Relaxed surfaces of Fe2Pt (I41/amd)

Miller indices refer to the conventional cell with roughly a = 3.7 Å, c = 23.1 Å. A slab's termination, or an adsorbate's site, needn't be the most stable one. Unless it was free, the lattice is the bulk crystal's, which may come from another functional.

A (116) slab (40 Fe and 20 Pt atoms, net moment 129.6 μB), relaxed in r2SCAN:
60
Lattice="5.2529 0 0 0 14.0512 0 0 0 22.9729" pbc="T T F"
Fe 0.531 0.636 7.111
Pt 3.201 0.605 7.14
Fe 2.075 3.01 7.124
Fe 3.497 5.346 7.126
Pt 2.052 7.631 7.14
Fe 4.722 7.662 7.111
Fe 3.178 10.035 7.124
Fe 1.756 12.372 7.126
Pt 4.687 3.03 7.181
Pt 0.566 10.056 7.181
Fe 0.937 5.277 7.294
Fe 4.316 12.302 7.294
Fe 3.128 3.996 9.217
Fe 2.125 11.021 9.217
Pt 1.811 1.632 9.299
Fe 4.425 1.558 9.33
Pt 4.673 6.212 9.282
Fe 2.049 6.285 9.335
Fe 0.828 8.584 9.33
Pt 3.441 8.658 9.299
Pt 0.58 13.237 9.282
Fe 3.204 13.311 9.335
Fe 0.549 3.871 9.358
Fe 4.704 10.897 9.358
Fe 3.215 2.425 11.422
Pt 1.932 4.731 11.442
Fe 2.038 9.451 11.422
Pt 3.321 11.756 11.442
Fe 1.912 0.066 11.45
Pt 4.558 0.145 11.53
Fe 4.539 4.81 11.523
Fe 3.34 7.091 11.45
Pt 0.695 7.171 11.53
Fe 0.714 11.836 11.523
Fe 0.589 2.451 11.551
Fe 4.664 9.476 11.551
Fe 3.175 1.005 13.615
Fe 1.799 3.318 13.643
Fe 0.578 5.616 13.638
Fe 2.078 8.03 13.615
Fe 3.454 10.343 13.643
Fe 4.675 12.642 13.638
Pt 4.438 3.244 13.673
Pt 3.206 5.69 13.69
Pt 0.815 10.27 13.673
Pt 2.047 12.716 13.69
Fe 0.502 0.88 13.756
Fe 4.751 7.906 13.756
Fe 1.69 6.625 15.679
Fe 3.563 13.65 15.679
Pt 2.061 1.846 15.792
Fe 4.701 1.866 15.849
Pt 0.574 4.271 15.833
Fe 4.383 6.555 15.846
Fe 0.551 8.892 15.849
Pt 3.192 8.871 15.792
Pt 4.679 11.296 15.833
Fe 0.87 13.581 15.846
Fe 3.158 4.24 15.861
Fe 2.095 11.265 15.861

A (001) slab (8 Fe and 4 Pt atoms, net moment 26.3 μB), relaxed in r2SCAN:
12
Lattice="3.7143 0 0 0 3.7143 0 0 0 23.9805" pbc="T T F"
Fe 0 0.929 7.116
Pt 1.857 2.786 7.241
Fe 1.857 0.929 9.061
Fe 0 2.786 9.083
Pt 1.857 2.786 10.966
Fe 0 0.929 11.052
Fe 0 2.786 12.928
Pt 1.857 0.929 13.014
Fe 0 0.929 14.897
Fe 1.857 2.786 14.919
Pt 1.857 0.929 16.74
Fe 0 2.786 16.864

A (112) slab (32 Fe and 16 Pt atoms, net moment 105.3 μB), relaxed in r2SCAN:
48
Lattice="5.2529 0 0 0 11.9268 0 0 0 24.4772" pbc="T T F"
Fe 3.548 8.868 7.258
Fe 1.066 8.883 7.5
Fe 0.599 0.879 8.024
Fe 2.232 6.737 8.003
Pt 4.851 6.764 8.022
Pt 3.193 0.904 8.092
Pt 4.699 10.587 8.653
Fe 0.784 4.535 8.766
Pt 3.409 4.544 8.819
Fe 2.086 10.628 8.842
Fe 1.989 2.462 9.645
Fe 4.682 2.458 9.565
Fe 3.195 8.427 9.568
Fe 0.599 8.365 9.762
Pt 1.94 6.222 10.509
Fe 4.552 6.169 10.539
Pt 0.64 0.31 10.568
Fe 3.254 0.28 10.554
Fe 4.543 10.045 11.301
Pt 0.661 3.96 11.359
Fe 3.292 4.023 11.374
Pt 1.934 9.95 11.373
Fe 3.353 7.786 12.142
Fe 4.538 1.825 12.213
Fe 1.9 1.827 12.335
Fe 0.715 7.789 12.265
Fe 1.961 5.59 13.103
Pt 4.592 5.654 13.119
Pt 3.319 11.59 13.104
Fe 0.71 11.495 13.176
Fe 0.701 3.445 13.938
Fe 1.999 9.334 13.923
Pt 4.613 9.304 13.909
Pt 3.313 3.391 13.968
Fe 4.654 1.249 14.715
Fe 3.264 7.151 14.832
Fe 2.058 1.187 14.91
Fe 0.571 7.156 14.912
Fe 3.166 10.912 15.635
Pt 1.844 5.069 15.658
Fe 4.469 5.078 15.712
Pt 0.554 10.953 15.824
Pt 2.06 8.709 16.385
Pt 0.402 2.849 16.455
Fe 3.021 2.877 16.474
Fe 4.654 8.735 16.453
Fe 4.187 0.731 16.977
Fe 1.705 0.746 17.219

A (118) slab (48 Fe and 24 Pt atoms, net moment 155.9 μB), relaxed in r2SCAN:
72
Lattice="5.2529 0 0 2.6264 15.6755 0 0 0 25.6347" pbc="T T F"
Fe 5.099 14.122 7.272
Pt 2.419 14.186 7.294
Fe 3.592 0.729 7.523
Fe 1.044 0.732 7.573
Pt 2.081 3.018 7.801
Fe 4.722 3.025 7.762
Fe 3.209 5.385 8.102
Pt 5.84 5.372 8.157
Fe 1.723 7.663 8.399
Fe 4.308 7.586 8.56
Pt 3.038 9.903 8.711
Fe 5.61 9.942 8.754
Pt 4.448 12.311 8.94
Fe 7.066 12.273 8.913
Fe 6.045 14.617 9.446
Fe 3.441 14.666 9.462
Pt 4.776 1.296 9.728
Fe 2.156 1.341 9.792
Fe 0.878 3.636 10.108
Pt 3.491 3.697 10.074
Fe 2.139 6.047 10.312
Fe 4.724 5.904 10.432
Pt 5.814 8.218 10.678
Fe 3.182 8.292 10.717
Fe 4.395 10.57 10.987
Pt 7.022 10.667 10.998
Fe 5.708 12.857 11.28
Fe 3.085 12.963 11.256
Pt 4.621 15.17 11.653
Fe 7.231 15.266 11.696
Fe 3.401 1.865 11.989
Pt 0.776 1.921 12.105
Fe 2.086 4.179 12.314
Fe 4.706 4.204 12.429
Pt 3.335 6.46 12.618
Fe 5.977 6.53 12.718
Fe 1.902 8.812 12.916
Pt 4.544 8.882 13.017
Fe 3.173 11.139 13.206
Fe 5.793 11.164 13.32
Pt 7.104 13.421 13.53
Fe 4.478 13.477 13.645
Fe 0.648 0.076 13.938
Pt 3.258 0.172 13.982
Fe 4.794 2.379 14.379
Fe 2.171 2.486 14.355
Pt 0.857 4.675 14.636
Fe 3.485 4.773 14.648
Fe 4.697 7.05 14.917
Pt 2.065 7.124 14.957
Fe 3.155 9.438 15.202
Fe 5.74 9.296 15.322
Fe 7.001 11.707 15.527
Pt 4.388 11.645 15.561
Fe 5.723 14.001 15.843
Pt 3.103 14.046 15.906
Fe 1.834 0.725 16.188
Fe 4.439 0.676 16.173
Pt 3.432 3.031 16.695
Fe 0.813 3.069 16.722
Fe 2.27 5.4 16.881
Pt 4.841 5.439 16.924
Fe 3.571 7.756 17.075
Fe 6.156 7.679 17.235
Pt 2.039 9.971 17.478
Fe 4.671 9.957 17.533
Pt 5.799 12.324 17.833
Fe 3.157 12.318 17.872
Fe 4.287 14.613 18.112
Fe 6.835 14.61 18.062
Pt 0.208 1.157 18.34
Fe 2.78 1.221 18.363

A (105) slab (32 Fe and 16 Pt atoms, net moment 105.2 μB), relaxed in r2SCAN:
48
Lattice="3.7143 0 0 -1.8572 14.8855 0 0 0 25.5494" pbc="T T F"
Fe 0.929 4.04 7.321
Fe 0.929 1.054 7.638
Fe -0.929 13.329 7.785
Pt -0.929 10.48 7.937
Fe -0.929 7.916 8.075
Pt 2.786 5.416 8.347
Pt 2.786 2.603 8.394
Fe 0.929 14.804 8.82
Pt 0.929 12.174 9.001
Fe 0.929 9.456 9.24
Fe 0.929 6.855 9.465
Fe 0.929 4.168 9.741
Fe 0.929 1.515 10.002
Fe -0.929 13.692 10.234
Fe -0.929 11.009 10.492
Pt -0.929 8.308 10.696
Fe 2.786 5.707 10.984
Pt 2.786 3.036 11.206
Pt 2.786 0.289 11.405
Fe 0.929 12.522 11.651
Pt 0.929 9.899 11.947
Fe 0.929 7.2 12.192
Fe 0.929 4.475 12.402
Fe 0.929 1.795 12.644
Fe -0.929 14.074 12.905
Fe -0.929 11.393 13.148
Fe -0.929 8.669 13.357
Pt 2.786 5.97 13.602
Fe 2.786 3.346 13.898
Pt 2.786 0.694 14.144
Pt 0.929 12.832 14.343
Fe 0.929 10.162 14.566
Pt 0.929 7.56 14.853
Fe 0.929 4.86 15.057
Fe 0.929 2.176 15.315
Fe -0.929 14.354 15.547
Fe -0.929 11.701 15.809
Fe -0.929 9.014 16.084
Fe 2.786 6.413 16.309
Pt 2.786 3.695 16.548
Fe 2.786 1.064 16.73
Pt 0.929 10.453 17.203
Pt 0.929 13.265 17.155
Fe 0.929 7.953 17.475
Pt 0.929 5.389 17.613
Fe 0.929 2.54 17.764
Fe -0.929 14.815 17.911
Fe -0.929 11.829 18.228

A (114) slab (40 Fe and 20 Pt atoms, net moment 130.6 μB), relaxed in r2SCAN with the first 24 atoms held:
60
Lattice="5.2529 0 0 2.6264 12.765 0 0 0 25.812" pbc="T T F"
Fe 3.283 7.702 10.718
Fe 5.909 7.663 10.701
Fe 4.596 5.345 11.095
Pt 1.97 5.419 11.128
Pt 0.657 3.023 11.487
Fe 3.283 3.097 11.521
Fe 4.596 0.74 11.898
Fe 1.97 0.779 11.915
Fe 3.283 11.187 12.292
Pt 5.909 11.261 12.325
Pt 1.97 8.865 12.684
Fe 4.596 8.939 12.718
Fe 3.283 6.582 13.094
Fe 5.909 6.621 13.112
Fe 1.97 4.264 13.489
Pt 4.596 4.338 13.522
Pt 3.283 1.942 13.881
Fe 0.657 2.016 13.914
Fe 4.596 12.424 14.291
Fe 7.223 12.463 14.309
Fe 5.909 10.106 14.685
Pt 3.283 10.18 14.719
Pt 4.596 7.784 15.078
Fe 1.97 7.858 15.111
Fe 4.366 2.747 7.267
Fe 1.6 2.716 7.45
Fe 0.439 0.51 7.552
Pt 3.081 0.527 7.586
Fe 4.562 10.958 7.873
Pt 7.173 10.939 7.951
Fe 3.331 8.707 8.354
Fe 5.991 8.701 8.371
Fe 2.04 6.437 8.708
Pt 4.668 6.496 8.732
Pt 3.218 4.155 8.977
Fe 5.828 4.174 9.111
Fe 4.692 1.876 9.46
Fe 2.039 1.81 9.58
Pt 3.384 12.333 9.907
Fe 6.033 12.273 9.934
Pt 4.654 9.942 10.272
Fe 7.282 10.02 10.352
Fe 3.289 5.539 15.461
Fe 5.911 5.491 15.503
Pt 2.028 3.243 15.932
Fe 4.666 3.187 15.873
Fe 3.378 0.896 16.242
Pt 0.738 0.821 16.29
Fe 4.595 11.277 16.756
Fe 7.293 11.292 16.793
Fe 3.429 9.048 17.141
Pt 6.051 9.071 17.091
Pt 2.254 6.717 17.454
Fe 4.907 6.704 17.463
Fe 3.477 4.469 17.819
Fe 6.075 4.482 17.887
Fe 1.981 2.214 18.302
Pt 4.623 2.232 18.263
Pt 5.734 12.668 18.519
Fe 3.098 12.598 18.626

A (1 1 10) slab (48 Fe and 24 Pt atoms, net moment 158.5 μB), relaxed in r2SCAN:
72
Lattice="5.2529 0 0 0 17.5444 0 0 0 24.1383" pbc="T T F"
Fe 3.658 1.964 7.229
Fe 4.221 10.736 7.229
Pt 0.99 2.019 7.31
Pt 1.636 10.791 7.31
Fe 5.07 4.246 7.717
Fe 2.809 13.018 7.717
Fe 2.504 4.188 7.862
Fe 0.123 12.96 7.862
Fe 1.194 6.549 8.242
Fe 1.432 15.321 8.242
Pt 3.823 6.456 8.317
Pt 4.056 15.228 8.317
Fe 0.129 0.044 8.709
Pt 2.756 0.071 8.681
Fe 2.498 8.816 8.709
Pt 5.123 8.843 8.681
Fe 4.575 2.389 9.413
Fe 3.304 11.161 9.413
Fe 2.02 2.371 9.504
Fe 0.606 11.143 9.504
Pt 0.886 4.685 10.036
Pt 1.741 13.457 10.036
Fe 3.53 4.666 10.053
Fe 4.35 13.438 10.053
Pt 2.343 6.982 10.653
Fe 4.989 7.062 10.665
Pt 0.283 15.755 10.653
Fe 2.89 15.835 10.665
Fe 1.636 0.445 11.118
Fe 4.253 0.436 11.112
Fe 0.99 9.218 11.118
Fe 3.626 9.208 11.112
Fe 0.546 2.661 11.73
Fe 2.08 11.433 11.73
Pt 3.182 2.696 11.762
Pt 4.697 11.468 11.762
Pt 4.697 5.019 12.376
Fe 2.08 5.054 12.409
Fe 0.546 13.826 12.409
Pt 3.182 13.791 12.376
Fe 0.99 7.269 13.02
Fe 3.626 7.278 13.026
Fe 1.636 16.042 13.02
Fe 4.253 16.051 13.026
Pt 0.283 0.732 13.485
Fe 2.89 0.652 13.473
Fe 4.989 9.424 13.473
Pt 2.343 9.505 13.485
Pt 1.741 3.03 14.102
Fe 4.35 3.049 14.085
Pt 0.886 11.802 14.102
Fe 3.53 11.821 14.085
Fe 0.606 5.344 14.634
Fe 2.02 14.116 14.634
Fe 3.304 5.326 14.726
Fe 4.575 14.098 14.726
Fe 2.498 7.671 15.429
Fe 0.129 16.443 15.429
Pt 5.123 7.644 15.458
Pt 2.756 16.416 15.458
Pt 4.056 1.259 15.821
Pt 3.823 10.031 15.821
Fe 1.432 1.166 15.897
Fe 1.194 9.938 15.897
Fe 0.123 3.527 16.276
Fe 2.504 12.299 16.276
Fe 2.809 3.469 16.421
Fe 5.07 12.241 16.421
Pt 1.636 5.696 16.828
Pt 0.99 14.468 16.828
Fe 4.221 5.751 16.909
Fe 3.658 14.523 16.909

A (114) slab (40 Fe and 20 Pt atoms, net moment 130.2 μB), relaxed in r2SCAN:
60
Lattice="5.2529 0 0 2.6264 12.765 0 0 0 25.8297" pbc="T T F"
Fe 4.59 8.719 7.148
Pt 1.925 8.633 7.244
Fe 3.446 6.455 7.52
Fe 6.095 6.428 7.747
Fe 2.018 4.192 7.934
Pt 4.639 4.23 7.988
Fe 0.524 1.889 8.314
Pt 3.194 1.862 8.344
Fe 4.527 12.409 8.7
Fe 7.098 12.363 8.833
Pt 3.337 10.217 8.974
Fe 5.961 10.114 9.061
Pt 4.608 7.779 9.497
Fe 1.995 7.809 9.605
Fe 3.066 5.573 9.807
Fe 5.731 5.45 10.028
Pt 1.812 3.25 10.316
Fe 4.418 3.16 10.339
Pt 0.594 0.832 10.698
Fe 3.228 0.917 10.739
Fe 4.67 11.398 11.043
Fe 7.29 11.284 11.154
Fe 3.246 9.074 11.438
Pt 5.88 9.088 11.552
Pt 1.909 6.678 11.946
Fe 4.511 6.777 11.902
Fe 3.283 4.433 12.244
Fe 5.912 4.417 12.388
Fe 1.961 2.096 12.688
Pt 4.587 2.181 12.748
Pt 5.919 12.541 13.081
Fe 3.292 12.626 13.141
Fe 4.594 10.305 13.442
Fe 7.223 10.289 13.585
Fe 5.995 7.944 13.928
Pt 3.344 8.044 13.883
Pt 4.626 5.634 14.278
Fe 2.007 5.648 14.391
Fe 3.216 3.438 14.675
Fe 5.836 3.324 14.787
Fe 4.651 1.04 15.091
Pt 2.032 1.125 15.132
Pt 3.441 11.472 15.514
Fe 6.088 11.562 15.49
Fe 4.775 9.272 15.802
Fe 2.186 9.149 16.023
Fe 3.257 6.913 16.225
Pt 5.897 6.943 16.333
Fe 4.544 4.608 16.769
Pt 1.915 4.505 16.855
Fe 3.407 2.359 16.997
Fe 0.726 2.313 17.13
Fe 2.102 0.068 17.515
Pt 4.685 0.095 17.485
Pt 5.867 10.492 17.842
Fe 3.235 10.53 17.896
Fe 4.411 8.294 18.082
Fe 1.807 8.267 18.31
Pt 3.328 6.089 18.586
Fe 5.916 6.003 18.682

A (101) slab (24 Fe and 12 Pt atoms, net moment 79.4 μB), relaxed in r2SCAN:
36
Lattice="3.7143 0 0 -1.8572 11.7814 0 0 0 24.9284" pbc="T T F"
Fe 0.928 1.228 7.351
Fe 2.786 2.941 7.496
Fe 0.929 4.698 7.795
Pt -0.929 6.806 8.059
Fe 0.929 8.599 8.121
Pt -0.928 10.365 8.625
Pt 2.786 0.645 8.933
Fe 0.928 2.599 9.375
Pt 2.786 4.528 9.564
Fe 0.928 6.638 9.857
Fe -0.929 8.354 10.225
Fe 0.929 10.104 10.46
Fe 0.928 0.244 10.712
Fe 2.785 2.29 11.023
Fe 0.929 4.313 11.38
Pt -0.929 6.201 11.746
Fe 0.929 8.016 12.201
Pt -0.928 9.895 12.369
Pt 2.786 0.13 12.559
Fe 0.928 2.009 12.728
Pt 2.786 3.824 13.182
Fe 0.929 5.712 13.549
Fe -0.928 7.735 13.906
Fe 0.929 9.781 14.216
Fe -0.929 11.703 14.469
Fe 2.786 1.671 14.704
Fe 0.929 3.387 15.072
Pt 2.786 5.497 15.364
Fe 0.929 7.425 15.553
Pt -0.929 9.38 15.995
Pt 0.928 11.442 16.304
Fe 0.928 1.426 16.807
Pt 2.786 3.218 16.869
Fe 0.929 5.327 17.133
Fe -0.928 7.084 17.432
Fe 0.929 8.797 17.577

A (100) slab (48 Fe and 24 Pt atoms, net moment 158 μB), relaxed in r2SCAN:
72
Lattice="3.7143 0 0 0 23.2681 0 0 0 23.5059" pbc="T T F"
Fe 0.929 3.14 7.025
Fe 2.786 8.745 7.022
Fe 0.929 14.523 7.022
Fe 2.786 20.128 7.025
Fe 2.786 1.424 7.061
Fe 2.786 4.884 7.137
Pt 0.929 6.972 7.141
Pt 2.786 16.297 7.141
Fe 0.929 18.384 7.137
Fe 0.929 21.844 7.061
Pt 0.929 10.587 7.325
Pt 2.786 12.681 7.325
Pt 0.929 1.026 8.695
Pt 2.786 22.242 8.695
Fe 2.786 3.005 8.934
Pt 0.929 4.934 8.944
Fe 2.786 7.034 8.948
Fe 0.929 16.234 8.948
Pt 2.786 18.334 8.944
Fe 0.929 20.263 8.934
Fe 0.929 8.809 9.111
Fe 2.786 10.66 9.139
Fe 0.929 12.608 9.139
Fe 2.786 14.459 9.111
Fe 2.786 0.906 10.588
Fe 0.929 2.898 10.641
Fe 2.786 20.37 10.641
Fe 0.929 22.363 10.588
Fe 2.786 4.959 10.767
Fe 0.929 18.309 10.767
Pt 0.929 6.894 10.887
Pt 2.786 16.374 10.887
Pt 0.929 10.625 11.034
Pt 2.786 12.643 11.034
Fe 2.786 8.746 11.104
Fe 0.929 14.522 11.104
Fe 2.786 2.888 12.402
Fe 0.929 20.38 12.402
Pt 0.929 1.009 12.471
Pt 2.786 22.259 12.471
Pt 0.929 4.74 12.619
Pt 2.786 18.528 12.619
Fe 2.786 6.675 12.739
Fe 0.929 16.593 12.739
Fe 0.929 8.736 12.865
Fe 2.786 10.729 12.918
Fe 0.929 12.54 12.918
Fe 2.786 14.532 12.865
Fe 2.786 0.974 14.367
Fe 0.929 2.825 14.395
Fe 2.786 20.443 14.395
Fe 0.929 22.294 14.367
Fe 2.786 4.6 14.557
Pt 0.929 6.7 14.562
Fe 2.786 8.629 14.572
Fe 0.929 14.639 14.572
Pt 2.786 16.569 14.562
Fe 0.929 18.668 14.557
Pt 0.929 10.608 14.81
Pt 2.786 12.66 14.81
Pt 0.929 1.047 16.181
Pt 2.786 22.221 16.181
Pt 0.929 4.663 16.365
Fe 2.786 6.75 16.369
Fe 2.786 10.21 16.445
Fe 0.929 13.058 16.445
Fe 0.929 16.518 16.369
Pt 2.786 18.606 16.365
Fe 2.786 2.889 16.484
Fe 0.929 8.494 16.481
Fe 2.786 14.774 16.481
Fe 0.929 20.379 16.484

A (112) slab (32 Fe and 16 Pt atoms, net moment 105.2 μB), relaxed in r2SCAN with the first 16 atoms held:
48
Lattice="5.2529 0 0 0 11.9268 0 0 0 23.6257" pbc="T T F"
Fe 3.283 0.191 10.523
Pt 0.657 0.27 10.541
Pt 1.97 6.233 10.541
Fe 4.596 6.154 10.523
Pt 0.657 3.958 11.374
Fe 3.283 4.037 11.392
Pt 1.97 9.922 11.374
Fe 4.596 10.001 11.392
Fe 1.97 1.846 12.243
Fe 4.596 1.804 12.234
Fe 0.657 7.809 12.243
Fe 3.283 7.768 12.234
Fe 1.97 5.576 13.085
Pt 4.596 5.655 13.103
Fe 0.657 11.539 13.085
Pt 3.283 11.618 13.103
Fe 4.489 2.922 7.271
Fe 3.391 8.885 7.271
Fe 1.707 2.924 7.453
Fe 0.919 8.888 7.453
Fe 0.57 0.757 7.984
Pt 3.188 0.841 7.988
Fe 2.056 6.721 7.984
Pt 4.691 6.805 7.988
Pt 3.26 4.571 8.707
Pt 4.619 10.535 8.707
Fe 0.618 4.632 8.824
Fe 2.009 10.595 8.824
Fe 4.691 2.443 9.616
Fe 3.189 8.406 9.616
Fe 2.031 2.389 9.742
Fe 0.595 8.353 9.742
Fe 0.715 3.433 13.934
Fe 1.912 9.396 13.934
Pt 3.331 3.337 13.958
Pt 4.549 9.301 13.958
Fe 2.022 1.173 14.905
Fe 4.59 1.189 14.862
Fe 0.604 7.136 14.905
Fe 3.289 7.152 14.862
Fe 4.622 4.99 15.663
Pt 1.987 5.054 15.652
Pt 0.64 11.017 15.652
Fe 3.257 10.954 15.663
Pt 0.492 2.801 16.386
Fe 3.108 2.781 16.447
Fe 4.771 8.744 16.447
Pt 2.134 8.765 16.386

A (1 1 10) slab (48 Fe and 24 Pt atoms, net moment 157.3 μB), relaxed in r2SCAN:
72
Lattice="5.2529 0 0 0 17.5444 0 0 0 25.8799" pbc="T T F"
Fe 3.051 2.056 7.304
Pt 0.456 2.106 7.399
Fe 1.82 4.351 7.787
Fe 4.369 4.33 7.898
Fe 0.657 6.649 8.318
Pt 3.293 6.613 8.347
Fe 1.23 0.08 8.856
Pt 3.813 0.148 8.871
Fe 2.145 8.945 8.963
Pt 4.748 8.924 8.982
Fe 3.339 11.169 9.433
Fe 2.139 2.451 9.457
Fe 0.727 11.116 9.528
Fe 4.689 2.429 9.584
Fe 4.478 13.409 9.916
Pt 1.835 13.339 9.97
Pt 0.674 4.696 10.061
Fe 3.287 4.743 10.108
Fe 3.023 15.718 10.343
Pt 0.404 15.719 10.371
Pt 1.925 7.036 10.725
Fe 4.54 6.967 10.695
Fe 2.094 0.374 11.13
Fe 4.714 0.448 11.177
Fe 0.527 9.154 11.344
Fe 3.159 9.289 11.257
Pt 4.599 11.474 11.73
Pt 3.348 2.691 11.773
Fe 0.756 2.753 11.785
Fe 1.979 11.466 11.827
Fe 0.692 13.742 12.267
Pt 3.304 13.842 12.257
Fe 2.052 5.029 12.389
Pt 4.641 5.029 12.461
Fe 1.846 15.991 12.842
Fe 4.51 16.042 12.78
Fe 3.407 7.302 13.038
Fe 0.743 7.251 13.1
Pt 0.612 0.72 13.419
Fe 3.201 0.72 13.491
Pt 1.949 9.451 13.623
Fe 4.561 9.551 13.613
Fe 4.497 2.996 14.095
Pt 1.905 3.058 14.107
Pt 0.654 11.819 14.15
Fe 3.274 11.828 14.053
Fe 4.725 14.139 14.536
Fe 2.094 14.004 14.623
Fe 0.539 5.301 14.703
Fe 3.159 5.375 14.75
Fe 0.713 16.326 15.185
Pt 3.328 16.257 15.155
Fe 2.23 7.575 15.537
Pt 4.848 7.574 15.509
Fe 1.966 1.006 15.772
Pt 4.579 1.053 15.819
Pt 3.418 9.954 15.91
Fe 0.775 9.884 15.964
Fe 0.564 3.319 16.296
Fe 3.114 3.297 16.423
Fe 1.914 12.124 16.447
Fe 4.526 12.177 16.352
Fe 3.108 14.348 16.917
Pt 0.505 14.37 16.898
Pt 1.44 5.601 17.009
Fe 4.023 5.669 17.024
Pt 1.96 16.68 17.533
Fe 4.596 16.644 17.562
Fe 0.884 1.419 17.982
Fe 3.432 1.398 18.093
Pt 4.796 3.643 18.481
Fe 2.202 3.693 18.576

A (110) slab (32 Fe and 16 Pt atoms, net moment 105.6 μB), relaxed in r2SCAN:
48
Lattice="5.2529 0 0 -2.6264 11.6341 0 0 0 23.4125" pbc="T T F"
Fe -0.476 6.849 7.124
Fe -0.837 10.602 7.124
Pt 2.171 6.885 7.214
Pt 1.769 10.566 7.214
Fe 2.046 2.869 7.364
Fe 4.52 2.948 7.364
Pt 0.63 0.978 8.262
Pt 0.683 4.839 8.262
Fe 3.256 0.923 8.412
Fe 3.31 4.894 8.412
Fe 0.605 8.696 8.355
Fe -1.919 8.755 8.355
Pt -0.641 6.848 9.733
Pt -0.672 10.604 9.733
Fe -0.638 2.891 9.755
Fe 1.951 2.926 9.755
Fe 1.993 6.753 9.75
Fe 1.947 10.698 9.75
Fe 0.642 0.928 10.988
Pt 3.265 1.011 11.044
Pt 3.301 4.806 11.044
Fe 0.672 4.889 10.988
Fe -1.959 8.742 11.072
Fe 0.646 8.709 11.072
Fe -0.646 2.925 12.34
Fe 1.959 2.892 12.34
Fe -0.672 6.745 12.425
Pt 1.952 6.828 12.369
Pt 1.988 10.623 12.369
Fe -0.642 10.706 12.425
Fe 3.306 0.936 13.662
Pt 0.672 1.03 13.679
Pt 0.641 4.787 13.679
Fe 3.26 4.881 13.662
Fe -1.951 8.708 13.658
Fe 0.638 8.743 13.658
Fe 1.943 6.74 15.001
Fe 1.997 10.711 15.001
Fe -0.605 2.938 15.057
Fe 1.919 2.879 15.057
Pt -0.683 6.795 15.151
Pt -0.63 10.656 15.151
Fe 0.733 8.686 16.048
Fe 3.206 8.765 16.048
Pt 3.484 1.068 16.198
Pt 3.082 4.749 16.198
Fe 0.837 1.032 16.289
Fe 0.476 4.785 16.289

A (109) slab (40 Fe and 20 Pt atoms, net moment 132.1 μB), relaxed in r2SCAN:
60
Lattice="3.7143 0 0 -1.8572 20.3649 0 0 0 25.4138" pbc="T T F"
Fe 0.929 0.394 7.554
Pt 2.786 10.05 7.839
Fe 0.929 3.026 7.868
Fe -0.929 12.546 8.099
Fe 0.929 5.918 8.377
Pt 0.929 19.273 8.415
Fe 2.786 1.542 8.755
Pt -0.929 15.016 8.781
Pt 2.786 4.285 9.033
Fe 0.929 8.695 8.992
Fe -0.929 17.67 9.09
Fe 0.929 11.195 9.228
Fe 0.929 13.596 9.645
Pt 2.786 7.026 9.721
Fe -0.929 20.285 9.973
Fe 0.929 2.724 10.254
Pt 0.929 16.386 10.33
Fe 2.786 9.6 10.447
Fe 0.929 5.401 10.735
Pt -0.929 12.167 10.824
Fe 0.929 18.869 10.971
Pt 2.786 1.175 11.331
Fe -0.929 14.832 11.337
Fe 0.929 7.924 11.466
Pt 2.786 3.899 11.82
Fe 0.929 10.64 11.929
Fe -0.929 17.447 11.989
Fe 2.786 6.47 12.422
Pt 0.929 13.381 12.413
Fe -0.929 20.096 12.557
Fe 0.929 2.342 12.857
Pt 2.786 9.058 13.001
Fe 0.929 15.968 12.992
Fe 0.929 4.991 13.425
Fe -0.929 11.798 13.485
Pt 0.929 18.54 13.593
Fe -0.929 14.514 13.948
Pt 2.786 0.899 14.083
Fe 0.929 7.606 14.077
Fe 2.786 3.569 14.443
Pt 0.929 10.272 14.59
Fe -0.929 17.038 14.679
Fe 0.929 12.838 14.967
Pt 2.786 6.052 15.084
Fe -0.929 19.714 15.16
Fe 0.929 2.154 15.441
Pt 0.929 15.412 15.692
Fe 2.786 8.842 15.769
Fe -0.929 11.243 16.185
Fe 0.929 4.768 16.324
Fe -0.929 13.744 16.422
Pt 0.929 18.153 16.381
Pt 0.929 7.422 16.633
Fe 2.786 0.531 16.659
Pt 2.786 3.166 16.999
Fe -0.929 16.52 17.037
Fe 0.929 9.893 17.314
Fe -0.929 19.412 17.546
Pt 0.929 12.388 17.575
Fe 0.929 1.679 17.86

A (102) slab (48 Fe and 24 Pt atoms, net moment 158.3 μB), relaxed in r2SCAN:
72
Lattice="3.7143 0 0 0 24.4252 0 0 0 25.405" pbc="T T F"
Fe 0.929 5.022 7.4
Pt 2.786 0.403 7.88
Pt 2.786 6.681 7.923
Fe 2.786 12.812 7.94
Fe 0.929 8.441 8.156
Fe 0.929 14.5 8.328
Fe 0.929 20.494 8.436
Fe 0.929 2.21 8.551
Pt 2.786 3.992 8.835
Pt 2.786 10.074 8.831
Fe 2.786 16.409 8.799
Fe 2.786 22.399 8.801
Pt 0.929 18.138 9.308
Pt 0.929 12.029 9.432
Fe 0.929 24.139 9.452
Fe 0.929 6.01 9.623
Fe 2.786 19.916 10.003
Fe 2.786 13.856 10.137
Fe 2.786 1.617 10.162
Fe 2.786 7.803 10.184
Fe 0.929 9.476 10.591
Pt 0.929 15.663 10.568
Pt 0.929 21.787 10.593
Fe 0.929 3.515 10.706
Fe 2.786 11.328 11.133
Fe 2.786 17.539 11.072
Pt 2.786 5.353 11.32
Pt 2.786 23.691 11.276
Fe 0.929 19.423 11.75
Fe 0.929 13.289 11.752
Fe 0.929 1.066 11.878
Fe 0.929 7.122 12.024
Fe 2.786 15.236 12.353
Fe 2.786 21.273 12.389
Pt 2.786 2.837 12.469
Pt 2.786 8.979 12.479
Pt 0.929 10.928 12.926
Pt 0.929 17.069 12.936
Fe 0.929 23.058 13.016
Fe 0.929 4.67 13.052
Fe 2.786 12.785 13.381
Fe 2.786 18.84 13.527
Fe 2.786 0.484 13.655
Fe 2.786 6.617 13.653
Pt 0.929 14.553 14.085
Pt 0.929 20.641 14.129
Fe 0.929 2.368 14.333
Fe 0.929 8.578 14.272
Fe 2.786 16.391 14.699
Pt 2.786 4.244 14.837
Fe 2.786 10.43 14.814
Pt 2.786 22.544 14.812
Fe 0.929 12.104 15.221
Fe 0.929 18.29 15.243
Fe 0.929 6.05 15.268
Fe 0.929 24.416 15.402
Fe 2.786 13.896 15.782
Pt 2.786 7.877 15.973
Fe 2.786 20.193 15.953
Pt 2.786 1.768 16.097
Fe 0.929 3.498 16.606
Pt 0.929 9.832 16.574
Pt 0.929 15.915 16.57
Fe 0.929 21.933 16.604
Fe 2.786 17.697 16.854
Fe 2.786 23.837 16.969
Fe 2.786 5.406 17.077
Fe 2.786 11.466 17.249
Fe 0.929 7.095 17.465
Pt 0.929 13.225 17.482
Pt 0.929 19.503 17.525
Fe 2.786 14.885 18.005
